Relaxed crystal structures

Cs4KCo2F12 (P4/mmm), relaxed in r2SCAN+U:
{"group": "P4/mmm", "cell": {"a": 6.37, "c": 8.88}, "sites": [["Co", "1a", 0, 0, 0], ["Co", "1d", 0.5, 0.5, 0.5], ["K", "1c", 0.5, 0.5, 0], ["Cs", "4i", 0, 0.5, 0.2488], ["F", "4j", 0.2188, 0.2188, 0], ["F", "2g", 0, 0, 0.2089], ["F", "2h", 0.5, 0.5, 0.2947], ["F", "4k", 0.3032, 0.3032, 0.5]]}

K3CoF6 (Fm-3m), relaxed in r2SCAN+U:
{"group": "Fm-3m", "cell": {"a": 8.568}, "sites": [["K", "8c", 0.25, 0.25, 0.25], ["K", "4b", 0.5, 0.5, 0.5], ["Co", "4a", 0, 0, 0], ["F", "24e", 0.2146, 0, 0]]}

K3CoF6 (P-1), relaxed in r2SCAN+U:
{"group": "P-1", "cell": {"a": 6.088, "b": 6.09, "c": 10.35, "alpha": 88.47, "beta": 74.18, "gamma": 60.53}, "sites": [["K", "2i", 0.2794, 0.3562, 0.091], ["K", "2i", 0.5175, 0.7211, 0.2858], ["K", "2i", 0.1821, 0.911, 0.6531], ["Co", "1a", 0, 0, 0], ["Co", "1g", 0, 0.5, 0.5], ["F", "2i", -0.169, 0.8589, 0.572], ["F", "2i", 0.0396, 0.3975, 0.6751], ["F", "2i", 0.1682, 0.6709, 0.8922], ["F", "2i", 0.262, 0.0627, 0.8879], ["F", "2i", 0.2329, 0.8477, 0.1116], ["F", "2i", 0.33, 0.4768, 0.4501]]}

CsK2CoF6 (P-1), relaxed in r2SCAN+U:
{"group": "P-1", "cell": {"a": 6.268, "b": 6.321, "c": 10.603, "alpha": 106.46, "beta": 90.21, "gamma": 119.38}, "sites": [["Cs", "2i", 0.1271, 0.2591, 0.3773], ["K", "2i", 0.2512, 0.5021, 0.7651], ["K", "2i", 0.373, 0.7736, 0.1424], ["Co", "1a", 0, 0, 0], ["Co", "1f", 0.5, 0, 0.5], ["F", "2i", 0.0225, 0.6986, 0.9064], ["F", "2i", 0.1798, 0.173, 0.8817], ["F", "2i", 0.1795, 0.7916, 0.3844], ["F", "2i", 0.3157, 0.1432, 0.1088], ["F", "2i", 0.3877, 0.7864, 0.6147], ["F", "2i", 0.4036, 0.2192, 0.6121]]}

KCoF4 (P4/mbm), relaxed in r2SCAN+U:
{"group": "P4/mbm", "cell": {"a": 5.294, "c": 6.183}, "sites": [["Co", "2a", 0, 0, 0], ["K", "2c", 0, 0.5, 0.5], ["F", "4e", 0, 0, 0.2977], ["F", "4g", 0.3187, 0.8187, 0]]}

K5Co2F12 (P-1), relaxed in r2SCAN+U:
{"group": "P-1", "cell": {"a": 5.793, "b": 5.804, "c": 8.723, "alpha": 89.89, "beta": 90.12, "gamma": 89.89}, "sites": [["Co", "1a", 0, 0, 0], ["Co", "1h", 0.5, 0.5, 0.5], ["K", "1e", 0.5, 0.5, 0], ["K", "2i", 0.4991, 1.0008, 0.2969], ["K", "2i", 0.9995, 0.5, 0.2963], ["F", "2i", 0.0065, 0.0065, 0.2046], ["F", "2i", 0.2896, 0.1063, 0.9929], ["F", "2i", 0.8955, 0.2903, -0.0015], ["F", "2i", 0.5016, 0.5005, 0.7152], ["F", "2i", 0.725, 0.7245, 0.499], ["F", "2i", 0.2752, 0.7254, 0.4998]]}

K3CoF6 (P2/m), relaxed in r2SCAN+U:
{"group": "P2/m", "cell": {"a": 6.216, "b": 5.651, "c": 9.805, "beta": 94.28}, "sites": [["K", "2m", 0.2314, 0, 0.4222], ["K", "2m", 0.457, 0, 0.837], ["K", "2n", 0.057, 0.5, 0.8047], ["Co", "1a", 0, 0, 0], ["Co", "1h", 0.5, 0.5, 0.5], ["F", "2m", 0.0196, 0, 0.8004], ["F", "2n", 0.2169, 0.5, 0.4033], ["F", "4o", 0.222, 0.2315, 0.0174], ["F", "4o", 0.4076, 0.2618, 0.6222]]}

Cs3K2Co2F12 (Pm), relaxed in r2SCAN+U:
{"group": "Pm", "cell": {"a": 6.248, "b": 6.173, "c": 8.853, "beta": 90.58}, "sites": [["Cs", "1a", 0, 0, 0], ["Cs", "1a", 0.0065, 0, 0.4968], ["Cs", "1b", 0.4984, 0.5, 0.9981], ["K", "1a", 0.4961, 0, 0.751], ["K", "1b", 0.5422, 0.5, 0.5], ["Co", "1a", 0.5038, 0, 0.2559], ["Co", "1b", 0.9963, 0.5, 0.7407], ["F", "1a", 0.5011, 0, 0.0493], ["F", "1a", 0.5073, 0, 0.4611], ["F", "1b", 0.9863, 0.5, 0.5323], ["F", "1b", 0.9998, 0.5, 0.95], ["F", "2c", 0.2111, 0.2876, 0.7406], ["F", "2c", 0.3052, 0.2044, 0.2561], ["F", "2c", 0.7029, 0.2048, 0.2564], ["F", "2c", 0.7803, 0.2875, 0.7403]]}

Cs5Co2F12 (R3m), relaxed in r2SCAN+U:
{"group": "R3m", "cell": {"a": 6.437, "c": 32.315}, "sites": [["Cs", "3a", 0, 0, 0], ["Cs", "3a", 0, 0, 0.1256], ["Cs", "3a", 0, 0, 0.2622], ["Cs", "3a", 0, 0, 0.5054], ["Cs", "3a", 0, 0, 0.7335], ["Co", "3a", 0, 0, 0.3744], ["Co", "3a", 0, 0, 0.8791], ["F", "9b", 0.1321, 0.8679, 0.8471], ["F", "9b", 0.1358, 0.8642, 0.341], ["F", "9b", 0.1972, 0.8028, 0.0751], ["F", "9b", 0.2013, 0.7987, 0.5768]]}
